Relaxed structures: Pnma SrHfO3(010) on I4mm BaSrTi2O6(110) [perovskite (100)]

1 cell of SrHfO3(010) on 1 of BaSrTi2O6(110), with [100] along [1-11]; the film is strained by −2.8% and −3.4% in the plane and +2.3% along its normal. The learned potential PET-MAD placed the film on the substrate, for up to three pairs of terminations. DFT then relaxed up to 6 Å on each side of the interface, with the rest of the substrate held and the rest of the film rigid, and the same atoms of each slab alone.

The interface (5 Ba, 10 Hf, 60 O, 15 Sr and 10 Ti atoms), relaxed in r2SCAN+rVV10:
100
Lattice="5.5915 0 0 -0.0288 5.5914 0 0 0 51.84" pbc="T T F"
O 2.719 0.034 6.602
Ba 2.768 2.816 6.592
O 5.54 2.867 6.602
Sr 0 0.008 6.877
Ti 2.793 0.007 8.499
O 4.146 1.434 8.511
O 1.347 1.451 8.527
Ti -0.013 2.805 8.499
O 1.335 4.23 8.543
O 4.117 4.235 8.524
O 2.752 0.059 10.53
O 5.513 2.838 10.53
Ba 5.572 0.024 10.557
Sr 2.778 2.807 10.552
O 1.331 1.457 12.486
O 4.134 1.45 12.481
Ti -0.013 2.795 12.486
O 1.324 4.246 12.491
O 4.112 4.253 12.486
Ti 2.768 5.59 12.486
O 2.739 0.049 14.458
Sr 5.584 0.007 14.458
Ba 2.758 2.819 14.458
O 5.528 2.852 14.458
O 1.331 1.457 16.429
O 4.134 1.45 16.434
Ti -0.013 2.795 16.429
O 1.324 4.246 16.424
O 4.112 4.253 16.429
Ti 2.768 5.59 16.429
Ba 5.568 0.024 18.401
O 2.747 0.056 18.401
Sr 2.774 2.803 18.401
O 5.521 2.845 18.401
O 4.118 1.443 20.35
Ti 2.831 0.026 20.372
O 1.325 1.464 20.355
Ti 0.02 2.812 20.371
O 1.301 4.242 20.394
O 4.097 4.254 20.383
Sr 0.023 0.038 22.33
O 2.72 0.088 22.337
Ba 2.773 2.836 22.333
O 5.515 2.785 22.337
O 1.31 4.236 24.248
Ti 2.845 0.035 24.316
Ti 0.03 2.849 24.315
O 4.142 4.299 24.253
O 1.295 1.443 24.381
O 4.105 1.452 24.396
Sr 0.019 0.034 26.175
Sr 2.798 2.856 26.192
O 5.488 3 26.243
O 2.663 5.482 26.242
O 4.485 1.089 28.143
O 1.68 1.793 28.161
Hf 2.735 0.068 28.334
Hf 5.513 2.822 28.333
O 3.801 3.923 28.482
O 1.006 4.552 28.504
Sr 5.409 0.027 30.4
O 2.811 0.328 30.412
O 5.563 2.56 30.412
Sr 2.595 2.869 30.405
O 1.046 4.517 32.234
O 3.841 3.961 32.266
Hf 2.744 0.048 32.498
Hf 5.525 2.842 32.498
O 1.617 1.726 32.734
O 4.413 1.166 32.768
Sr 0.088 0.067 34.582
Sr 2.869 2.824 34.581
O 5.474 3.165 34.584
O 2.623 5.331 34.583
O 4.418 1.162 36.404
O 1.62 1.727 36.433
Hf 2.745 0.047 36.665
Hf 5.526 2.843 36.665
O 3.844 3.962 36.902
O 1.05 4.516 36.938
Sr 5.399 0.026 38.748
Sr 2.589 2.864 38.749
O 2.837 0.357 38.751
O 5.574 2.519 38.75
O 3.841 3.961 40.6
O 1.046 4.517 40.568
Hf 2.74 0.05 40.824
Hf 5.523 2.84 40.823
O 4.435 1.148 41.111
O 1.638 1.743 41.058
O 5.5 3.167 42.911
O 2.634 5.317 42.91
Sr 0.062 0.107 43.017
Sr 2.859 2.784 42.989
O 4.299 1.266 44.74
O 1.497 1.616 44.687
Hf 5.545 2.904 44.894
Hf 2.718 5.576 44.893
O 3.851 3.969 45.122
O 1.053 4.508 45.26

The strained slab of Pnma SrHfO3(010) alone (10 Hf, 30 O and 10 Sr atoms), relaxed in r2SCAN+rVV10:
50
Lattice="5.5915 0 0 -0.0288 5.5914 0 0 0 33.6" pbc="T T F"
O 5.435 3.062 7.29
O 2.621 5.421 7.29
Sr 2.842 2.922 7.394
Sr 0.039 5.56 7.395
O 4.488 1.083 9.191
O 1.681 1.8 9.199
Hf 2.739 0.062 9.344
Hf 5.517 2.829 9.344
O 3.775 3.905 9.536
O 0.976 4.577 9.549
Sr 5.4 0.035 11.471
O 2.805 0.326 11.459
O 5.563 2.564 11.459
Sr 2.587 2.861 11.476
O 3.835 3.961 13.313
O 1.041 4.518 13.281
Hf 2.739 0.049 13.545
Hf 5.52 2.843 13.545
O 4.408 1.167 13.816
O 1.611 1.726 13.781
Sr 0.083 0.068 15.629
Sr 2.863 2.824 15.629
O 5.468 3.165 15.631
O 2.617 5.331 15.631
O 4.413 1.162 17.451
O 1.615 1.727 17.48
Hf 2.74 0.048 17.712
Hf 5.521 2.843 17.712
O 3.839 3.962 17.949
O 1.044 4.516 17.985
Sr 5.394 0.027 19.796
O 2.832 0.357 19.798
O 5.569 2.519 19.798
Sr 2.584 2.864 19.796
O 3.835 3.961 21.647
O 1.041 4.518 21.615
Hf 2.735 0.05 21.871
Hf 5.518 2.84 21.87
O 1.632 1.743 22.106
O 4.429 1.148 22.159
Sr 2.854 2.784 24.037
O 5.495 3.167 23.959
O 2.629 5.318 23.957
Sr 0.056 0.107 24.064
O 1.492 1.616 25.734
O 4.294 1.266 25.787
Hf 5.54 2.904 25.942
Hf 2.713 5.576 25.94
O 3.846 3.969 26.169
O 1.048 4.508 26.307

The interface (5 Ba, 10 Hf, 60 O, 15 Sr and 10 Ti atoms), relaxed in r2SCAN+rVV10:
100
Lattice="5.5915 0 0 -0.0288 5.5914 0 0 0 51.84" pbc="T T F"
O 4.052 1.434 6.612
O 1.283 1.476 6.619
O 1.266 4.208 6.607
O 4.03 4.243 6.625
Ti 2.86 0.03 6.725
Ti 0.057 2.826 6.723
Sr 2.8 2.828 8.446
Ba 5.584 0.033 8.526
O 2.732 0.042 8.584
O 5.501 2.837 8.582
O 4.104 1.436 10.549
Ti 2.846 0.019 10.576
O 1.296 1.448 10.567
Ti 0.034 2.813 10.576
O 1.292 4.233 10.565
O 4.089 4.256 10.555
O 2.739 0.049 12.521
Sr 5.584 0.007 12.521
Ba 2.758 2.819 12.521
O 5.528 2.852 12.521
O 1.331 1.457 14.493
O 4.134 1.45 14.498
Ti -0.013 2.795 14.493
O 1.324 4.246 14.488
O 4.112 4.253 14.493
Ti 2.768 5.59 14.493
Ba 5.568 0.024 16.465
O 2.747 0.056 16.465
Sr 2.774 2.803 16.465
O 5.521 2.845 16.465
O 1.331 1.457 18.437
O 4.134 1.45 18.431
Ti -0.013 2.795 18.437
O 1.324 4.246 18.442
O 4.112 4.253 18.437
Ti 2.768 5.59 18.437
O 2.724 0.047 20.402
Ba 2.756 2.814 20.394
O 5.543 2.867 20.403
Sr 5.555 5.589 20.396
O 4.178 1.429 22.326
O 1.355 1.482 22.398
Ti 5.564 2.762 22.379
O 4.107 4.244 22.359
O 1.333 4.262 22.402
Ti 2.768 5.562 22.38
Ba 5.575 0.011 24.324
O 2.817 0.105 24.34
Sr 2.774 2.785 24.268
O 5.441 2.833 24.342
O 1.699 3.895 26.256
Hf 2.754 0.046 26.477
O 1.05 1.13 26.47
O 3.85 1.755 26.544
Hf 5.569 2.854 26.476
O 4.442 4.538 26.663
Sr 2.756 2.937 28.513
Sr 5.56 0.153 28.581
O 0.187 2.835 28.56
O 2.52 5.547 28.56
O 3.846 1.752 30.397
O 4.47 4.556 30.485
Hf 2.784 0.035 30.653
Hf 5.541 2.835 30.652
O 1.069 1.138 30.849
O 1.658 3.929 30.87
O 3.083 0.132 32.732
Sr 2.74 2.693 32.73
O 5.231 2.88 32.732
Sr -0.029 5.488 32.73
O 1.633 3.954 34.549
O 1.091 1.154 34.581
Hf 2.775 0.037 34.813
Hf 5.555 2.832 34.813
O 4.43 4.51 35.049
O 3.885 1.712 35.083
Sr 5.55 0.176 36.897
O 0.286 2.783 36.899
Sr 2.779 2.973 36.897
O 2.438 5.535 36.899
O 3.88 1.717 38.719
O 4.431 4.514 38.748
Hf 2.774 0.038 38.98
Hf 5.555 2.833 38.98
O 1.092 1.157 39.217
O 1.631 3.957 39.253
O 3.054 0.115 41.06
Sr 2.754 2.7 41.057
O 5.274 2.884 41.06
Sr 5.555 5.494 41.054
O 1.033 1.091 42.981
O 1.696 3.887 42.971
Hf 2.788 0.038 43.184
Hf 5.543 2.831 43.185
O 3.8 1.793 43.338
O 4.506 4.583 43.331
Sr 0.06 0.163 45.144
Sr 2.678 2.963 45.141
O 0.195 2.734 45.234
O 2.519 5.524 45.234

The strained slab of Pnma SrHfO3(010) alone (10 Hf, 30 O and 10 Sr atoms), relaxed in r2SCAN+rVV10:
50
Lattice="5.5915 0 0 -0.0288 5.5914 0 0 0 33.6" pbc="T T F"
O 1.585 4.004 7.217
O 1.116 1.204 7.485
Hf 2.703 0.043 7.679
Hf 0.021 2.876 7.676
O 4 1.591 7.806
O 4.287 4.38 7.931
Sr 2.815 2.942 9.549
Sr 5.497 0.191 9.594
O 0.303 2.842 9.655
O 2.398 5.543 9.656
O 3.879 1.724 11.431
O 4.434 4.531 11.51
Hf 2.768 0.038 11.744
Hf 5.551 2.843 11.744
O 1.083 1.162 11.976
O 1.636 3.955 12.017
O 3.081 0.138 13.813
Sr 2.737 2.698 13.811
O 5.229 2.886 13.813
Sr 5.56 5.494 13.812
O 1.63 3.96 15.63
O 1.088 1.16 15.663
Hf 2.773 0.043 15.894
Hf 5.553 2.838 15.894
O 4.427 4.516 16.131
O 3.883 1.717 16.165
Sr 5.548 0.182 17.978
O 0.284 2.788 17.98
Sr 2.777 2.979 17.979
O 2.436 5.54 17.98
O 3.878 1.723 19.801
O 4.428 4.519 19.83
Hf 2.772 0.044 20.061
Hf 5.553 2.839 20.062
O 1.089 1.163 20.298
O 1.629 3.963 20.334
O 3.052 0.12 22.142
Sr 2.752 2.705 22.139
O 5.272 2.89 22.141
Sr 5.552 5.499 22.135
O 1.031 1.097 24.062
O 1.693 3.892 24.052
Hf 2.786 0.044 24.265
Hf 5.541 2.837 24.267
O 3.797 1.798 24.419
O 4.504 4.588 24.413
Sr 0.058 0.169 26.226
Sr 2.676 2.969 26.222
O 0.193 2.739 26.315
O 2.517 5.529 26.315

The interface (5 Ba, 10 Hf, 60 O, 15 Sr and 10 Ti atoms), relaxed in r2SCAN+rVV10:
100
Lattice="5.5915 0 0 -0.0288 5.5914 0 0 0 51.84" pbc="T T F"
O 2.719 0.034 6.516
Ba 2.768 2.816 6.506
O 5.54 2.867 6.516
Sr 0 0.008 6.791
Ti 2.793 0.007 8.414
O 4.146 1.434 8.425
O 1.347 1.451 8.441
Ti -0.013 2.805 8.413
O 4.117 4.235 8.439
O 1.335 4.23 8.457
O 2.752 0.059 10.444
O 5.513 2.838 10.444
Ba 5.572 0.024 10.471
Sr 2.778 2.807 10.466
O 1.331 1.457 12.4
O 4.134 1.45 12.395
Ti -0.013 2.795 12.4
O 1.324 4.246 12.405
O 4.112 4.253 12.4
Ti 2.768 5.59 12.4
O 2.739 0.049 14.372
Sr 5.584 0.007 14.372
Ba 2.758 2.819 14.372
O 5.528 2.852 14.372
O 1.331 1.457 16.343
O 4.134 1.45 16.349
Ti -0.013 2.795 16.343
O 1.324 4.246 16.338
O 4.112 4.253 16.343
Ti 2.768 5.59 16.343
Ba 5.568 0.024 18.315
O 2.747 0.056 18.315
Sr 2.774 2.803 18.315
O 5.521 2.845 18.315
O 4.139 1.448 20.294
O 1.335 1.479 20.266
Ti 0 2.778 20.277
O 1.314 4.258 20.299
O 4.093 4.253 20.271
Ti 2.78 5.574 20.28
O 5.521 2.875 22.245
O 2.709 0.062 22.251
Ba 2.77 2.806 22.28
Sr -0.001 5.566 22.271
O 4.149 4.361 24.049
O 1.226 1.422 24.073
Ti 0.044 2.722 24.177
Ti 2.846 5.534 24.186
O 4.051 1.523 24.389
O 1.339 4.237 24.384
O 5.42 2.953 26.146
O 2.705 0.097 26.215
Hf 3.991 1.604 26.582
Hf 1.168 4.385 26.569
O 5.466 0.237 26.885
O 2.594 2.978 27.015
Sr 1.147 1.642 28.666
O 4.129 1.578 28.682
O 0.964 4.251 28.678
Sr 3.986 4.427 28.671
O 2.242 0.491 30.528
O 2.917 3.309 30.625
Hf 3.948 1.556 30.765
Hf 1.18 4.344 30.761
O 5.043 5.446 30.941
O 0.086 2.637 30.95
Sr 1.152 1.415 32.843
O 3.643 1.603 32.845
Sr 3.975 4.211 32.844
O 1.466 4.446 32.845
O 0.045 2.676 34.662
O 5.065 5.468 34.695
Hf 3.967 1.555 34.926
Hf 1.159 4.351 34.926
O 2.297 0.434 35.197
O 2.842 3.232 35.163
O 4.29 1.505 37.013
Sr 1.191 1.696 37.011
O 0.85 4.257 37.012
Sr 3.933 4.49 37.01
O 2.292 0.44 38.833
O 2.843 3.236 38.862
Hf 3.967 1.556 39.094
Hf 1.157 4.352 39.093
O 5.066 5.471 39.331
O 0.043 2.68 39.367
Sr 1.166 1.422 41.171
O 3.686 1.606 41.173
Sr 3.967 4.216 41.167
O 1.437 4.428 41.173
O 0.108 2.609 43.084
O 5.008 5.405 43.094
Hf 3.955 1.553 43.299
Hf 1.171 4.352 43.297
O 2.918 3.305 43.445
O 2.212 0.515 43.451
O 4.198 1.456 45.347
Sr 1.09 1.685 45.254
O 0.931 4.246 45.347
Sr 4.035 4.477 45.258
